Relaxed structures: Cmcm NbB(001) on Fm-3m TaN(100)

6 cells of NbB(001) on 9 of TaN(100), with [110] along [011]; the film is strained by +2.4% and −1.8% in the plane and +0.0% along its normal. The learned potential PET-MAD placed the film on the substrate, for up to three pairs of terminations. DFT then relaxed up to 6 Å on each side of the interface, with the rest of the substrate held and the rest of the film rigid, and the same atoms of each slab alone.

The interface (48 B, 54 N, 48 Nb and 54 Ta atoms), relaxed in r2SCAN+rVV10:
204
Lattice="-9.3095 0 0 -3.1032 -9.3095 0 0 0 38.4" pbc="T T F"
N -9.587 -6.307 6.931
N -6.484 -6.307 6.931
N -3.381 -6.307 6.931
N -9.587 -3.204 6.931
N -6.484 -3.204 6.931
N -3.381 -3.204 6.931
N -6.484 -0.101 6.931
N -3.381 -0.101 6.931
N -0.277 -0.101 6.931
Ta -11.14 -7.862 7.292
Ta -8.037 -7.862 7.292
Ta -4.934 -7.862 7.292
Ta -8.037 -4.759 7.292
Ta -4.934 -4.759 7.292
Ta -1.831 -4.759 7.292
Ta -8.037 -1.655 7.292
Ta -4.934 -1.655 7.292
Ta -1.831 -1.655 7.292
Ta -9.547 -6.285 9.217
Ta -6.444 -6.285 9.217
Ta -3.341 -6.285 9.217
Ta -9.547 -3.182 9.217
Ta -6.444 -3.182 9.217
Ta -3.341 -3.182 9.217
Ta -6.444 -0.079 9.217
Ta -3.341 -0.079 9.217
Ta -0.238 -0.079 9.217
N -11.098 -7.833 9.468
N -7.995 -7.833 9.468
N -4.892 -7.833 9.468
N -7.995 -4.73 9.468
N -4.892 -4.73 9.468
N -1.789 -4.73 9.468
N -7.995 -1.627 9.468
N -4.892 -1.627 9.468
N -1.789 -1.627 9.468
N -9.61 -6.299 11.472
N -6.507 -6.299 11.472
N -3.404 -6.299 11.472
N -9.61 -3.196 11.472
N -6.507 -3.196 11.472
N -3.404 -3.196 11.472
N -6.507 -0.093 11.472
N -3.404 -0.093 11.472
N -0.301 -0.093 11.472
Ta -11.154 -7.848 11.683
Ta -8.05 -7.848 11.683
Ta -4.947 -7.848 11.683
Ta -8.05 -4.745 11.683
Ta -4.947 -4.745 11.683
Ta -1.844 -4.745 11.683
Ta -8.05 -1.641 11.683
Ta -4.947 -1.641 11.683
Ta -1.844 -1.641 11.683
N -4.934 -7.624 13.743
Ta -6.692 -6.311 13.685
Ta -3.364 -6.132 13.701
Ta -3.385 -3.381 13.707
Ta -9.716 -3.176 13.663
Ta -6.523 -0.296 13.695
Ta -0.449 -0.075 13.678
N -8.118 -8.085 13.842
N -11.158 -7.884 13.834
Ta -9.489 -6.351 13.751
N -5.118 -4.781 13.848
N -8.075 -4.582 13.805
Ta -6.494 -3.056 13.758
N -8.252 -1.64 13.816
N -4.752 -1.65 13.841
Ta -3.263 -0.05 13.792
N -1.955 -1.75 13.923
N -1.694 -4.8 13.977
Ta -4.988 -8.046 15.813
N -6.342 -6.303 15.797
N -3.467 -6.436 15.873
Ta -8.062 -4.985 15.918
N -6.511 -3.427 15.912
Ta -7.9 -1.738 15.91
N -0.167 -0.13 15.873
Ta -8.039 -7.787 15.975
Ta -4.825 -4.784 16.046
N -9.637 -3.219 16
N -3.381 -3.121 16.024
Ta -5.092 -1.709 15.983
N -6.514 -0.036 15.952
Ta -11.197 -7.825 16.073
N -9.706 -6.331 16.054
Ta -1.814 -1.539 16.097
N -3.533 -0.168 16.065
Ta -1.988 -4.804 16.167
N -4.964 -7.819 17.908
Ta -6.541 -6.482 17.944
N -8.112 -1.448 17.935
N -8.041 -4.888 18.044
N -8.104 -7.948 18.149
Ta -6.629 -3.079 18.118
Ta -0.472 -0.061 18.127
N -11.217 -7.811 18.201
Ta -3.438 -6.16 18.155
N -5.169 -4.74 18.203
Ta -9.348 -3.222 18.211
N -1.824 -1.819 18.192
N -4.92 -1.662 18.164
N -1.673 -4.762 18.267
Ta -6.555 -0.109 18.383
Ta -3.449 -3.317 18.517
Ta -3.305 -0.151 18.452
Ta -9.54 -6.371 18.682
Nb -6.446 -4.894 20.307
B -5.041 -8.868 20.429
Nb -2.728 -7.952 20.376
Nb -7.599 -7.91 20.373
Nb -1.864 -4.824 20.419
B -7.585 -2.775 20.388
Nb -5.405 -1.744 20.362
Nb -1.027 -1.732 20.351
B -3.927 -5.884 20.515
B -9.692 -8.93 20.573
B -8.701 -5.787 20.615
B -3.072 -2.719 20.625
Nb -5.257 -7.095 21.946
Nb -8.889 -3.947 21.946
B -6.654 -3.078 21.95
Nb -7.877 -0.923 21.927
B -8.746 -9.26 22.017
B -4.082 -9.244 21.962
Nb -9.942 -7.074 22.009
B -3.035 -6.166 22.026
B -7.702 -6.139 22.011
Nb -4.266 -4.023 21.984
B -2.058 -3.047 22.041
Nb -3.225 -0.842 21.977
B -9.726 -8.921 23.585
B -5.069 -8.905 23.57
Nb -7.523 -7.95 23.571
Nb -2.866 -7.977 23.565
B -8.693 -5.794 23.6
B -4.026 -5.819 23.584
Nb -6.492 -4.858 23.555
Nb -1.829 -4.855 23.584
B -7.657 -2.705 23.556
B -3.012 -2.696 23.601
Nb -5.462 -1.763 23.564
Nb -0.806 -1.75 23.554
B -4.113 -9.252 25.15
Nb -5.274 -7.098 25.15
Nb -8.894 -3.99 25.149
B -6.695 -3.049 25.143
Nb -7.86 -0.898 25.145
B -8.763 -9.254 25.151
Nb -9.929 -7.097 25.159
B -3.072 -6.153 25.153
B -7.731 -6.143 25.154
Nb -4.24 -3.995 25.153
B -2.042 -3.038 25.156
Nb -3.21 -0.886 25.152
B -9.717 -8.907 26.731
B -5.062 -8.907 26.731
Nb -7.513 -7.968 26.73
Nb -2.859 -7.968 26.73
B -8.682 -5.804 26.731
B -4.028 -5.804 26.731
Nb -6.479 -4.865 26.73
Nb -1.824 -4.865 26.73
B -7.648 -2.7 26.731
B -2.993 -2.7 26.731
Nb -5.445 -1.762 26.73
Nb -0.79 -1.762 26.73
B -8.764 -9.25 28.305
B -4.109 -9.25 28.305
Nb -9.935 -7.088 28.323
Nb -5.28 -7.088 28.323
B -7.729 -6.147 28.305
B -3.075 -6.147 28.305
Nb -8.901 -3.984 28.323
Nb -4.246 -3.984 28.323
B -6.695 -3.044 28.305
B -2.04 -3.044 28.305
Nb -7.866 -0.881 28.323
Nb -3.211 -0.881 28.323
B -9.75 -8.901 29.87
B -5.096 -8.901 29.87
Nb -7.503 -7.975 29.943
Nb -2.848 -7.975 29.943
B -8.716 -5.798 29.87
B -4.061 -5.798 29.87
Nb -6.468 -4.872 29.943
Nb -1.814 -4.872 29.943
B -7.682 -2.695 29.87
B -3.027 -2.695 29.87
Nb -5.434 -1.769 29.943
Nb -0.779 -1.769 29.943
B -8.858 -9.215 31.365
B -4.203 -9.215 31.365
Nb -9.854 -7.125 31.446
Nb -5.2 -7.125 31.446
B -7.823 -6.112 31.365
B -3.169 -6.112 31.365
Nb -8.82 -4.022 31.446
Nb -4.165 -4.022 31.446
B -6.789 -3.009 31.365
B -2.134 -3.009 31.365
Nb -7.785 -0.919 31.446
Nb -3.131 -0.919 31.446

The strained slab of Cmcm NbB(001) alone (48 B and 48 Nb atoms), relaxed in r2SCAN+rVV10:
96
Lattice="-9.3095 0 0 -3.1032 -9.3095 0 0 0 25.6" pbc="T T F"
Nb -7.657 -7.829 7.338
Nb -3.002 -7.829 7.338
Nb -6.622 -4.726 7.338
Nb -1.968 -4.726 7.338
Nb -5.588 -1.623 7.338
Nb -0.933 -1.623 7.338
B -9.699 -8.831 7.39
B -5.044 -8.831 7.39
B -8.664 -5.728 7.39
B -4.01 -5.727 7.39
B -7.63 -2.624 7.39
B -2.975 -2.624 7.39
Nb -10.019 -6.977 8.798
Nb -5.365 -6.977 8.798
Nb -8.985 -3.874 8.798
Nb -4.33 -3.874 8.798
Nb -7.95 -0.771 8.798
Nb -3.296 -0.771 8.798
B -8.803 -9.149 8.893
B -4.149 -9.149 8.893
B -7.769 -6.045 8.893
B -3.114 -6.045 8.893
B -6.735 -2.942 8.893
B -2.08 -2.942 8.893
B -9.796 -8.801 10.435
B -5.141 -8.801 10.435
Nb -7.597 -7.847 10.43
Nb -2.942 -7.847 10.43
B -8.762 -5.698 10.435
B -4.107 -5.698 10.435
Nb -6.562 -4.744 10.43
Nb -1.907 -4.744 10.43
B -7.727 -2.595 10.435
B -3.072 -2.595 10.435
Nb -5.528 -1.641 10.43
Nb -0.873 -1.641 10.43
B -8.835 -9.137 12.022
B -4.181 -9.137 12.022
Nb -9.995 -6.986 12.003
Nb -5.34 -6.986 12.003
B -7.801 -6.034 12.022
B -3.146 -6.034 12.022
Nb -8.96 -3.882 12.003
Nb -4.306 -3.882 12.003
B -6.767 -2.93 12.022
B -2.112 -2.93 12.022
Nb -7.926 -0.779 12.003
Nb -3.271 -0.779 12.003
B -9.784 -8.793 13.591
B -5.129 -8.793 13.591
Nb -7.58 -7.855 13.59
Nb -2.925 -7.855 13.59
B -8.749 -5.69 13.591
B -4.095 -5.69 13.591
Nb -6.546 -4.752 13.59
Nb -1.891 -4.752 13.59
B -7.715 -2.587 13.591
B -3.06 -2.587 13.591
Nb -5.512 -1.648 13.59
Nb -0.857 -1.648 13.59
B -8.831 -9.136 15.165
B -4.176 -9.136 15.165
Nb -10.002 -6.974 15.182
Nb -5.347 -6.974 15.182
B -7.796 -6.033 15.165
B -3.142 -6.033 15.165
Nb -8.967 -3.871 15.182
Nb -4.313 -3.871 15.182
B -6.762 -2.93 15.165
B -2.107 -2.93 15.165
Nb -7.933 -0.768 15.182
Nb -3.278 -0.768 15.182
B -9.817 -8.788 16.73
B -5.163 -8.788 16.73
B -8.783 -5.685 16.73
B -4.128 -5.685 16.73
B -7.748 -2.582 16.73
B -3.094 -2.582 16.73
Nb -7.57 -7.862 16.803
Nb -2.915 -7.862 16.803
Nb -6.535 -4.759 16.803
Nb -1.881 -4.759 16.803
Nb -5.501 -1.655 16.803
Nb -0.846 -1.655 16.803
B -8.925 -9.101 18.225
B -4.27 -9.101 18.225
B -7.89 -5.998 18.225
B -3.236 -5.998 18.225
B -6.856 -2.895 18.225
B -2.201 -2.895 18.225
Nb -9.921 -7.011 18.306
Nb -5.266 -7.011 18.306
Nb -8.887 -3.908 18.306
Nb -4.232 -3.908 18.306
Nb -7.852 -0.805 18.306
Nb -3.198 -0.805 18.306
